Relaxed point defects in AgGaBeTe3 (P212121)

Each is one defect in a periodic cell, named by the atoms that it adds and removes. Nearby atoms may have rearranged, and its site needn't be the most stable one. Unless it was free, the lattice is the bulk crystal's, which may come from another functional.

One interstitial H atom (Ag8Be8Ga8HTe24, charge +1), loosely relaxed in r2SCAN+rVV10:
49
Lattice="-7.2386 0 7.3952 7.2386 0 7.3952 0 12.7116 0" pbc="T T T"
Ag -1.067 9.592 1.279
Ag 0.943 3.218 1.903
Te -1.682 3.004 2.386
Te -2.279 7.42 2.539
Te -2.071 11.771 2.636
H 1.306 3.228 3.793
Te 1.545 7.234 4.764
Ga -1.078 7.557 4.87
Be -1.165 11.588 4.887
Te 1.33 11.587 4.871
Ag -2.503 3.086 5.029
Te 2.118 3.285 5.319
Ag -4.686 9.418 6.142
Ag 2.558 9.41 6.128
Te -1.963 9.653 6.07
Te 5.278 9.658 6.062
Be -6.047 5.258 6.19
Te -1.307 5.285 6.234
Te 5.936 5.274 6.246
Te -1.53 0.871 6.333
Te 5.725 0.881 6.338
Ga 1.076 1.048 6.324
Be 1.15 5.333 6.271
Te -5.096 5.475 8.433
Te -4.907 0.986 8.548
Te 2.113 5.426 8.49
Be -2.429 1.038 8.593
Te 2.307 1.034 8.619
Be 4.806 1.035 8.587
Ga -2.48 5.145 8.583
Ga 4.749 5.156 8.586
Te 1.657 9.359 8.739
Ag -1.067 9.596 8.684
Te -5.582 9.356 8.757
Te -1.619 3.003 9.72
Ag 1.105 3.246 9.842
Be -4.75 7.431 9.925
Te -2.268 7.41 9.94
Be 2.472 7.436 9.922
Ga -4.671 11.444 9.944
Ga 2.553 11.442 9.951
Te -2.061 11.779 10.041
Te 1.547 7.25 12.163
Ag -2.388 3.08 12.321
Ga -1.071 7.553 12.276
Be -1.147 11.599 12.294
Te 1.343 11.601 12.278
Te 2.008 3.297 12.45
Ga 1.116 1.169 13.599

One interstitial H atom (Ag8Be8Ga8HTe24, charge -1), loosely relaxed in r2SCAN+rVV10:
49
Lattice="-7.2386 0 7.3952 7.2386 0 7.3952 0 12.7116 0" pbc="T T T"
Ag -1.085 9.616 1.239
Te -1.626 3.047 2.322
Ag 1.088 3.325 2.302
Te -2.247 7.415 2.537
Ga 2.494 11.519 2.603
Te -2.066 11.812 2.613
Te 1.696 7.278 4.691
Ga -0.864 7.56 4.817
Ag -2.52 3.091 4.945
Te 2.036 3.466 4.897
Be -1.067 11.621 4.858
Te 1.377 11.846 4.915
Ag 4.752 3.128 4.968
Ag -4.62 9.517 6.046
Te -1.885 9.644 5.98
Ag 2.496 9.552 5.968
Te 5.257 9.725 6.019
Te -1.375 5.315 6.195
Te 5.915 5.343 6.207
Te -1.596 0.863 6.295
Te 5.703 0.919 6.307
Ga 0.919 1.678 6.378
Be 0.774 4.33 6.738
H 0.332 3.099 7.334
Te -5.167 5.563 8.435
Ga -2.555 5.17 8.534
Ga 4.704 5.163 8.55
Te 2.099 5.462 8.497
Te -4.954 1.074 8.58
Be -2.47 1.096 8.561
Te 2.31 1.109 8.585
Be 4.786 1.092 8.571
Te -5.577 9.495 8.638
Ag -1.024 9.648 8.622
Te 1.711 9.398 8.676
Te -1.657 3.055 9.731
Ag 1.109 3.28 9.948
Te -2.266 7.466 9.867
Be 2.484 7.473 9.91
Be -4.782 7.603 9.86
Ga 2.547 11.521 9.873
Te -2.09 11.808 9.992
Te 1.528 7.323 12.142
Ga -1.103 7.617 12.223
Be -1.146 11.654 12.238
Te 1.347 11.695 12.221
Te 1.989 3.354 12.523
Ga 1.089 1.219 13.648
Be 1.162 5.336 13.601

One interstitial H atom (Ag8Be8Ga8HTe24, charge -3), loosely relaxed in r2SCAN+rVV10:
49
Lattice="-7.2386 0 7.3952 7.2386 0 7.3952 0 12.7116 0" pbc="T T T"
Ag -1.136 9.617 1.192
Ag 1.064 3.287 2.336
Te -1.649 2.965 2.425
Te -2.136 7.332 2.476
Ga 2.455 11.48 2.592
Te -2.125 11.749 2.668
Te 1.652 7.266 4.665
Ga -0.905 7.554 4.798
Te 2.058 3.435 4.917
Be -1.104 11.599 4.904
Te 1.332 11.851 4.896
Ag -2.588 3.088 5.031
Ag 4.836 3.286 5.061
Ag 2.5 9.562 5.874
Ag -4.602 9.467 6.044
Te 5.23 9.661 5.993
Te -1.857 9.627 6.072
Te -1.378 5.308 6.204
Te 5.812 5.599 6.176
Te -1.612 0.854 6.348
Te 5.678 0.998 6.368
Ga 0.894 1.702 6.427
Be 0.792 4.345 6.742
H 0.326 3.106 7.343
Ga 4.813 5.018 8.443
Te -5.254 5.516 8.413
Ga -2.611 5.225 8.525
Te 2.168 5.348 8.52
Te -4.98 1.04 8.586
Te 2.28 1.049 8.617
Be 4.775 1.044 8.635
Be -2.508 1.087 8.622
Te 1.802 9.275 8.591
Te -5.615 9.464 8.625
Ag -1.015 9.491 8.797
Te -1.722 3.069 9.742
Be -4.781 7.553 9.819
Be 2.621 7.359 9.911
Ga 2.478 11.419 9.873
Ag 1.046 3.232 9.976
Te -2.323 7.302 10.024
Te -2.144 11.802 10.046
Ga -0.196 9.003 11.38
Te 1.769 7.173 12.151
Te 1.189 11.576 12.195
Be -1.383 11.714 12.4
Te 1.928 3.373 12.549
Ga 1.099 1.168 13.608
Be 0.99 5.339 13.595

One interstitial H atom (Ag8Be8Ga8HTe24, charge -2, atomic moments summing to 0.6 μB), loosely relaxed in r2SCAN+rVV10:
49
Lattice="-7.2386 0 7.3952 7.2386 0 7.3952 0 12.7116 0" pbc="T T T"
Ag -1.139 9.615 1.308
Ag 1.068 3.169 2.347
Te -1.664 2.979 2.447
Te -2.229 7.348 2.51
Te -2.167 11.766 2.694
Te 1.47 7.256 4.708
Te 1.285 11.648 4.812
Ga -1.153 7.564 4.886
Te 1.995 3.318 4.975
Ag 4.77 3.291 5.03
Be -1.188 11.625 4.953
Ag -2.635 3.052 5.059
Ag 2.498 9.447 6.029
Ag -4.712 9.472 6.048
Te 5.221 9.631 6.084
Ga 1.101 1.218 6.186
Te -1.329 5.253 6.204
Be 1.174 5.251 6.157
Te 5.801 5.556 6.194
Te -1.959 9.669 6.177
Te 5.599 0.986 6.328
Te -1.51 0.899 6.402
Te -4.923 1.077 8.43
Te -5.239 5.422 8.387
Te 2.153 5.448 8.392
Te 2.366 1.122 8.531
Ga -2.6 5.023 8.504
Ga 4.799 5.022 8.466
Be 4.823 1.058 8.615
Te -5.648 9.387 8.672
Te 1.675 9.386 8.686
Be -1.341 0.741 8.831
Ag -1.11 9.423 8.905
H -0.077 0.361 9.101
Te -1.643 2.98 9.777
Ag 1.073 3.355 9.789
Be -4.833 7.422 9.819
Ga -4.868 11.574 9.807
Be 2.55 7.421 9.861
Ga 2.415 11.58 9.899
Te -2.406 7.155 10.022
Te -2.285 11.654 10.13
Ga -0.537 8.686 11.461
Te 1.637 7.209 12.093
Te 1.169 11.633 12.224
Te 1.877 3.322 12.434
Be -1.388 11.655 12.397
Ga 0.966 1.205 13.643
Be 0.972 5.273 13.553

One interstitial H atom (Ag8Be8Ga8HTe24, atomic moments summing to 0.7 μB), loosely relaxed in r2SCAN+rVV10:
49
Lattice="-7.2386 0 7.3952 7.2386 0 7.3952 0 12.7116 0" pbc="T T T"
Ag -1.093 9.616 1.242
Te -1.616 3.038 2.329
Ag 1.096 3.299 2.312
Te -2.248 7.422 2.538
Ga 2.483 11.516 2.586
Te -2.066 11.809 2.614
Te 1.68 7.311 4.686
Ga -0.897 7.549 4.824
Ag -2.531 3.089 4.931
Te 2.034 3.509 4.901
Be -1.07 11.612 4.853
Te 1.375 11.83 4.912
Ag 4.741 3.125 4.975
Te -1.886 9.642 5.992
Ag 2.501 9.552 6.008
Te 5.257 9.724 6.025
Ag -4.621 9.523 6.058
Te -1.369 5.293 6.193
Te 5.92 5.341 6.202
Te -1.609 0.868 6.28
Te 5.709 0.927 6.303
Ga 0.889 1.697 6.4
Be 0.786 4.344 6.768
H 0.322 3.109 7.353
Te -5.153 5.529 8.436
Ga -2.534 5.182 8.54
Te 2.127 5.478 8.491
Te -4.944 1.08 8.557
Be -2.46 1.101 8.557
Te 2.329 1.102 8.572
Be 4.805 1.089 8.564
Ga 4.74 5.167 8.552
Te -5.593 9.478 8.643
Ag -1.036 9.661 8.626
Te 1.695 9.398 8.688
Te -1.656 3.053 9.744
Be -4.773 7.562 9.844
Ag 1.11 3.283 9.891
Te -2.268 7.477 9.864
Be 2.488 7.47 9.929
Ga 2.547 11.518 9.883
Te -2.109 11.81 9.996
Te 1.532 7.332 12.156
Ga -1.103 7.617 12.221
Be -1.156 11.657 12.241
Te 1.337 11.682 12.222
Te 1.989 3.36 12.481
Ga 1.093 1.221 13.616
Be 1.165 5.331 13.595
